Relaxed crystal structures

CuSbS3 (Pnma), relaxed in r2SCAN+rVV10:
{"group": "Pnma", "cell": {"a": 19.676, "b": 3.726, "c": 6.079}, "sites": [["Cu", "4c", 0.2062, 0.25, 0.1587], ["Sb", "4c", 0.4562, 0.25, 0.7984], ["S", "4c", 0.0952, 0.25, 0.0694], ["S", "4c", 0.2793, 0.25, 0.8757], ["S", "4c", 0.3666, 0.25, 0.0725]]}
